Relaxed point defects in AgTaF6 (P42/mcm)

Each is one defect in a periodic cell, named by the atoms that it adds and removes. Nearby atoms may have rearranged, and its site needn't be the most stable one. Unless it was free, the lattice is the bulk crystal's, which may come from another functional.

One F vacancy (Ag8F47Ta8, charge +1), loosely relaxed in r2SCAN:
63
Lattice="-10.0203 0 0 0 -10.0203 0 -5.0102 -5.0102 9.3747" pbc="T T T"
F -8.838 -3.95 0.039
F -3.939 -8.841 0.061
Ta -7.539 -7.533 0.319
F -8.913 -8.913 0.404
F -6.202 -6.199 0.441
F -1.536 -3.592 0.977
F -3.604 -1.551 1.003
F -8.435 -1.552 1.245
F -1.54 -8.408 1.257
F -3.444 -6.443 1.34
F -6.458 -3.441 1.349
F -6.637 -8.568 1.645
F -8.577 -6.625 1.638
Ag -10.013 -10.013 2.372
Ag -4.944 -10.042 2.399
Ag -10.054 -4.932 2.394
Ag -5.205 -5.214 2.622
F -3.489 -3.539 3.143
F -11.617 -11.654 3.155
F -6.64 -11.399 3.305
F -3.395 -8.529 3.26
F -11.418 -6.606 3.309
F -8.545 -3.388 3.265
F -6.735 -6.751 3.866
F -3.923 -11.238 4.491
F -8.96 -11.095 4.529
F -11.078 -8.952 4.476
F -3.767 -6.241 4.53
F -6.232 -3.766 4.487
Ta -2.57 -2.576 4.517
Ta -7.578 -12.439 4.61
Ta -12.432 -7.582 4.608
F -11.223 -3.921 4.568
F -6.076 -8.687 5.18
F -8.689 -6.099 5.161
Ta -7.232 -7.236 5.621
F -11.668 -11.635 5.892
F -8.559 -8.571 5.874
F -3.322 -8.615 5.932
F -3.541 -3.512 5.866
F -8.579 -3.362 5.937
F -6.63 -11.511 5.986
F -11.491 -6.656 5.99
F -6.031 -5.996 6.357
Ag -10.108 -10.109 6.808
Ag -4.887 -10.142 7.028
Ag -10.156 -4.88 7.015
F -6.538 -8.202 7.583
F -8.229 -6.54 7.584
Ag -4.615 -4.624 7.625
F -6.7 -13.495 7.989
F -8.69 -11.603 8.028
F -11.584 -8.687 8.037
F -13.494 -6.711 7.975
F -11.665 -13.517 8.301
F -13.524 -11.67 8.296
F -8.815 -8.818 8.906
F -6.264 -11.122 9.131
F -11.136 -6.256 9.14
Ta -7.507 -7.492 9.204
Ta -7.605 -12.479 9.341
Ta -12.482 -7.608 9.339
F -6.173 -6.144 9.337

One F vacancy (Ag8F47Ta8, charge -1), loosely relaxed in r2SCAN:
63
Lattice="-10.0203 0 0 0 -10.0203 0 -5.0102 -5.0102 9.3747" pbc="T T T"
Ta -2.54 -7.606 0
F -1.161 -6.258 0.018
F -3.911 -3.927 0.026
Ta -2.57 -2.547 0.002
F -6.309 -1.135 0.007
Ag -9.144 -9.163 1.291
F -1.604 -8.573 1.346
F -6.327 -8.271 1.332
F -3.492 -6.629 1.349
F -8.273 -6.344 1.336
F -6.63 -3.47 1.347
F -1.593 -3.532 1.326
F -8.618 -1.635 1.339
F -3.575 -1.611 1.339
Ag -10.065 -5.062 2.324
Ag -5.08 -5.068 2.296
Ag -5.065 -10.058 2.381
F -11.598 -11.606 3.277
F -6.749 -11.453 3.339
F -3.483 -3.546 3.271
F -3.41 -8.629 3.36
F -8.505 -8.522 3.43
F -11.49 -6.689 3.354
F -6.598 -6.585 3.428
F -8.634 -3.432 3.368
F -3.89 -6.224 4.437
F -6.203 -3.842 4.41
F -3.937 -11.239 4.598
Ta -2.533 -2.533 4.585
F -6.193 -8.909 4.744
Ta -2.547 -7.553 4.687
F -8.938 -6.218 4.74
F -11.211 -3.906 4.671
Ta -7.565 -2.537 4.68
Ta -7.538 -7.535 4.79
F -8.907 -11.231 4.947
F -11.203 -8.859 4.94
F -3.521 -3.506 5.94
F -6.476 -11.696 6.004
F -11.642 -11.584 5.953
F -3.602 -8.454 6.006
F -11.739 -6.454 6.025
F -8.414 -3.616 6.012
F -8.514 -8.537 6.094
F -6.609 -6.574 6.106
Ag -5.061 -10.066 7.038
Ag -10.068 -5.046 6.99
Ag -10.09 -10.086 7.058
F -6.607 -13.565 8.021
F -11.35 -13.292 8.033
F -8.485 -11.622 8.026
F -13.304 -11.356 8.045
F -6.628 -8.555 8.045
F -11.619 -8.472 8.025
F -13.617 -6.638 8.018
F -8.605 -6.636 8.045
Ag -14.16 -14.175 8.085
F -8.91 -13.963 9.36
Ta -12.388 -12.395 9.372
F -11.004 -10.996 9.359
F -13.951 -8.942 9.354
Ta -12.632 -7.55 9.368
F -6.267 -6.204 9.36

One F vacancy (Ag8F47Ta8, charge -2, atomic moments summing to 0.8 μB), loosely relaxed in r2SCAN:
63
Lattice="-10.0203 0 0 0 -10.0203 0 -5.0102 -5.0102 9.3747" pbc="T T T"
Ta -2.47 -7.652 0
F -1.082 -6.304 0.012
F -3.928 -3.945 0.013
Ta -2.589 -2.575 0
F -6.347 -1.074 0.006
Ag -9.044 -9.071 1.307
F -6.11 -8.152 1.32
F -3.4 -6.65 1.341
F -8.153 -6.136 1.335
F -1.615 -3.576 1.314
F -6.653 -3.389 1.347
F -8.653 -1.585 1.349
F -3.61 -1.635 1.324
F -1.544 -8.606 1.359
Ag -5.196 -5.19 2.214
Ag -5.136 -10.036 2.282
Ag -10.039 -5.127 2.253
F -11.627 -11.634 3.153
F -3.546 -3.609 3.155
F -6.806 -11.418 3.364
F -3.395 -8.661 3.358
F -11.46 -6.728 3.368
F -8.672 -3.418 3.372
F -8.545 -8.554 3.568
F -6.659 -6.635 3.563
F -6.23 -3.857 4.343
F -3.99 -11.268 4.397
F -3.904 -6.25 4.38
Ta -2.59 -2.565 4.447
F -11.258 -3.927 4.524
Ta -2.559 -7.565 4.684
Ta -7.579 -2.556 4.685
F -6.237 -8.95 4.908
Ta -7.588 -7.582 4.927
F -8.982 -6.259 4.918
F -8.928 -11.273 5.022
F -11.227 -8.87 4.993
F -11.723 -11.6 5.811
F -3.583 -3.509 5.8
F -6.442 -11.75 5.992
F -3.635 -8.44 6.003
F -11.783 -6.426 6.009
F -8.387 -3.668 6.015
F -8.577 -8.603 6.213
F -6.632 -6.609 6.226
Ag -10.201 -10.206 7.149
Ag -5.04 -10.13 7.107
Ag -10.142 -5.019 7.094
F -6.544 -13.607 8.016
F -11.121 -13.144 8.025
F -8.395 -11.652 8.028
F -11.651 -8.399 8.03
F -13.65 -6.592 8.009
Ag -14.043 -14.095 8.064
F -13.194 -11.156 8.051
F -6.642 -8.592 8.054
F -8.633 -6.653 8.055
F -8.818 -14.025 9.364
Ta -12.304 -12.311 9.37
F -10.878 -10.856 9.366
F -14.015 -8.859 9.362
Ta -12.676 -7.495 9.371
F -6.288 -6.236 9.363

One interstitial F atom (Ag8F49Ta8, charge -1), loosely relaxed in r2SCAN:
65
Lattice="-10.0203 0 0 0 -10.0203 0 -5.0102 -5.0102 9.3747" pbc="T T T"
Ta -7.485 -7.522 0.24
F -8.826 -8.886 0.345
F -6.138 -6.153 0.287
F -6.116 -8.777 0.868
F -8.749 -6.212 0.964
F -1.513 -8.433 1.292
F -3.461 -6.63 1.285
F -6.619 -3.491 1.29
F -1.574 -3.451 1.319
F -8.445 -1.559 1.298
F -3.461 -1.572 1.317
Ag -4.948 -4.973 2.243
Ag -10.078 -10.098 2.267
F -7.463 -7.586 2.338
Ag -4.963 -10.077 2.433
Ag -10.089 -4.957 2.421
F -11.593 -11.595 3.369
F -6.617 -11.559 3.378
F -3.475 -8.424 3.399
F -11.563 -6.613 3.397
F -8.441 -3.464 3.401
F -3.458 -3.453 3.365
F -8.877 -8.761 3.762
F -6.244 -6.204 3.76
F -8.869 -6.144 4.347
F -6.179 -8.874 4.377
Ta -7.529 -7.512 4.44
F -3.876 -11.169 4.73
F -11.185 -3.872 4.746
Ta -12.541 -12.532 4.752
Ta -7.519 -12.518 4.766
F -8.981 -11.29 4.832
Ta -12.534 -7.511 4.776
F -3.729 -6.037 4.823
F -6.05 -3.713 4.825
F -11.334 -8.989 4.867
F -11.552 -11.541 6.037
F -8.346 -8.354 6.003
F -6.707 -6.674 6.011
F -3.522 -3.488 6.037
F -6.642 -11.394 6.051
F -3.649 -8.361 6.071
F -11.418 -6.636 6.069
F -8.378 -3.602 6.078
Ag -5.141 -5.144 6.834
Ag -9.898 -9.903 6.856
Ag -4.886 -10.15 7.213
Ag -10.144 -4.885 7.222
F -11.721 -13.373 8.024
F -6.339 -13.357 7.984
F -8.588 -11.64 7.998
F -11.662 -8.627 7.989
F -6.549 -8.523 8.023
F -8.535 -6.557 8.02
F -13.396 -6.393 8.003
F -13.371 -11.7 8.073
F -8.66 -14.017 9.175
F -14.01 -8.734 9.217
F -11.071 -6.302 9.247
Ta -7.477 -12.526 9.288
F -6.26 -11.054 9.264
F -8.886 -8.891 9.334
Ta -12.536 -7.524 9.295
Ta -7.531 -7.527 9.308
F -6.177 -6.165 9.304

F in place of one Ag atom (Ag7F49Ta8, charge -2), loosely relaxed in r2SCAN:
64
Lattice="-10.0203 0 0 0 -10.0203 0 -5.0102 -5.0102 9.3747" pbc="T T T"
F -3.828 -3.836 0.005
F -6.553 -8.504 1.318
F -8.498 -6.556 1.308
F -3.514 -6.49 1.276
F -6.491 -3.539 1.266
F -1.496 -3.444 1.313
F -3.452 -1.504 1.314
F -1.628 -8.331 1.365
F -8.368 -1.708 1.369
Ag -5.009 -10.023 2.35
Ag -10.019 -5.014 2.335
Ag -5.008 -5.014 2.328
F -10.002 -10.037 2.369
F -11.709 -11.688 3.309
F -8.34 -8.335 3.3
F -6.58 -11.525 3.363
F -3.433 -8.524 3.36
F -11.515 -6.573 3.373
F -6.481 -6.482 3.419
F -8.522 -3.457 3.374
F -3.538 -3.535 3.41
Ta -7.559 -12.487 4.694
Ta -12.484 -7.557 4.694
Ta -7.496 -7.499 4.708
F -3.831 -6.198 4.683
F -6.196 -3.83 4.696
Ta -2.525 -2.526 4.707
F -3.908 -11.206 4.772
F -6.116 -8.843 4.76
F -8.841 -6.118 4.766
F -11.201 -3.906 4.753
F -8.876 -11.165 4.949
F -11.164 -8.875 4.95
F -11.572 -11.585 6.036
F -6.506 -11.591 6.03
F -8.465 -8.469 6.033
F -3.517 -8.453 6.029
F -11.595 -6.504 6.034
F -8.455 -3.512 6.036
F -6.516 -6.52 6.069
F -3.501 -3.515 6.064
Ag -10.016 -10.029 7.008
Ag -5.011 -10.024 7.031
Ag -10.018 -5.016 7.023
Ag -5.01 -5.012 7.047
F -11.505 -13.467 8.026
F -6.556 -13.473 8.014
F -13.451 -11.525 8.018
F -8.507 -11.534 7.995
F -11.514 -8.513 7.99
F -6.586 -8.526 8.023
F -13.475 -6.562 8.016
F -8.534 -6.59 8.025
F -13.869 -13.885 9.133
F -6.165 -6.153 9.112
F -8.891 -13.858 9.31
F -6.182 -11.119 9.281
F -13.847 -8.923 9.264
Ta -12.51 -7.537 9.342
F -11.136 -6.186 9.303
Ta -12.551 -12.562 9.361
Ta -7.516 -12.509 9.35
F -11.185 -11.2 9.351
Ta -7.479 -7.478 9.363

Ag in place of one F atom (Ag9F47Ta8, charge +2), loosely relaxed in r2SCAN:
64
Lattice="-10.0203 0 0 0 -10.0203 0 -5.0102 -5.0102 9.3747" pbc="T T T"
Ag -9.554 -9.549 0.009
F -3.774 -8.814 0.005
Ta -2.45 -7.434 0
F -3.902 -3.899 0.013
F -8.81 -3.773 -0.001
F -6.757 -8.57 1.233
F -8.571 -6.748 1.238
F -1.329 -8.417 1.264
F -1.561 -3.47 1.349
F -3.475 -1.562 1.348
F -8.421 -1.324 1.256
F -3.408 -6.556 1.382
F -6.553 -3.392 1.378
Ag -4.974 -10.057 2.403
Ag -10.06 -4.974 2.401
Ag -4.889 -4.88 2.447
Ag -10.076 -10.074 2.79
F -6.546 -6.547 3.088
F -8.512 -8.504 3.207
F -3.345 -8.58 3.332
F -8.58 -3.346 3.33
F -6.614 -11.497 3.362
F -11.498 -6.613 3.361
F -11.569 -11.571 3.513
F -3.404 -3.41 3.498
F -6.124 -8.83 4.422
F -8.825 -6.12 4.427
Ta -7.493 -7.493 4.479
F -3.876 -6.171 4.529
F -6.173 -3.874 4.531
Ta -2.51 -7.519 4.687
Ta -7.522 -2.51 4.687
F -8.888 -11.18 4.844
F -11.182 -8.885 4.849
Ta -12.508 -12.505 4.886
F -3.821 -11.133 4.935
F -11.136 -3.817 4.946
F -8.421 -8.422 5.858
F -6.56 -6.567 5.86
F -6.495 -11.623 6.019
F -3.57 -8.363 6.039
F -11.624 -6.489 6.017
F -8.367 -3.568 6.039
F -3.513 -3.502 6.144
F -11.574 -11.566 6.293
Ag -5.073 -5.068 6.604
Ag -9.897 -9.896 6.916
Ag -5.051 -9.985 6.967
Ag -9.99 -5.048 6.981
F -8.423 -11.569 7.993
F -6.585 -8.494 8.021
F -11.567 -8.418 7.99
F -8.49 -6.583 8.019
F -11.792 -13.601 8.129
F -6.351 -13.441 8.11
F -13.613 -11.788 8.134
F -13.443 -6.349 8.101
Ta -12.271 -12.263 9.363
F -10.973 -10.967 9.35
F -6.166 -11.041 9.368
Ta -7.564 -7.563 9.373
Ta -12.445 -7.455 9.366
F -11.046 -6.155 9.353
F -6.19 -6.189 9.364

Ag in place of one F atom (Ag9F47Ta8, charge +1, atomic moments summing to 0.6 μB), loosely relaxed in r2SCAN:
64
Lattice="-10.0203 0 0 0 -10.0203 0 -5.0102 -5.0102 9.3747" pbc="T T T"
Ag -9.443 -9.439 0.008
F -3.953 -8.816 0
F -3.821 -3.821 0.007
Ta -2.48 -2.478 -0.001
F -6.646 -8.546 1.311
F -1.588 -8.478 1.311
F -8.542 -6.635 1.314
F -1.482 -3.404 1.34
F -8.475 -1.583 1.309
F -3.411 -1.482 1.337
F -3.529 -6.531 1.359
F -6.533 -3.523 1.355
Ag -4.983 -10.01 2.361
Ag -10.014 -4.982 2.357
Ag -4.935 -4.93 2.451
Ag -9.999 -10.007 2.642
F -6.549 -11.535 3.341
F -8.466 -8.464 3.332
F -3.428 -8.48 3.348
F -11.537 -6.545 3.339
F -6.527 -6.531 3.258
F -8.486 -3.425 3.346
F -11.529 -11.524 3.396
F -3.404 -3.402 3.36
F -6.122 -8.831 4.602
Ta -7.473 -7.473 4.632
F -8.827 -6.121 4.602
Ta -12.49 -12.485 4.738
Ta -7.5 -12.507 4.686
F -8.856 -11.141 4.721
F -11.141 -8.85 4.719
Ta -12.507 -7.495 4.686
F -3.842 -6.131 4.655
F -6.136 -3.843 4.653
F -3.827 -11.135 4.764
F -11.138 -3.82 4.769
F -6.53 -11.557 6.032
F -8.413 -8.414 6.003
F -3.472 -8.441 6.02
F -11.556 -6.526 6.032
F -6.512 -6.516 5.976
F -8.445 -3.473 6.021
F -3.465 -3.458 6.033
F -11.55 -11.54 6.113
Ag -5.001 -4.987 6.748
Ag -9.945 -9.944 6.913
Ag -5.005 -9.99 7.009
Ag -9.995 -5.003 7.019
F -8.538 -11.543 8.011
F -11.542 -8.533 8.008
F -6.501 -8.424 8.034
F -8.423 -6.5 8.031
F -11.661 -13.559 8.053
F -6.602 -13.488 8.057
F -13.571 -11.663 8.056
F -13.494 -6.598 8.055
Ta -7.592 -12.484 9.373
Ta -12.436 -12.431 9.369
F -11.106 -11.101 9.358
F -6.232 -11.142 9.373
F -13.827 -8.959 9.369
Ta -12.486 -7.587 9.368
F -11.144 -6.226 9.364
F -6.112 -6.109 9.368
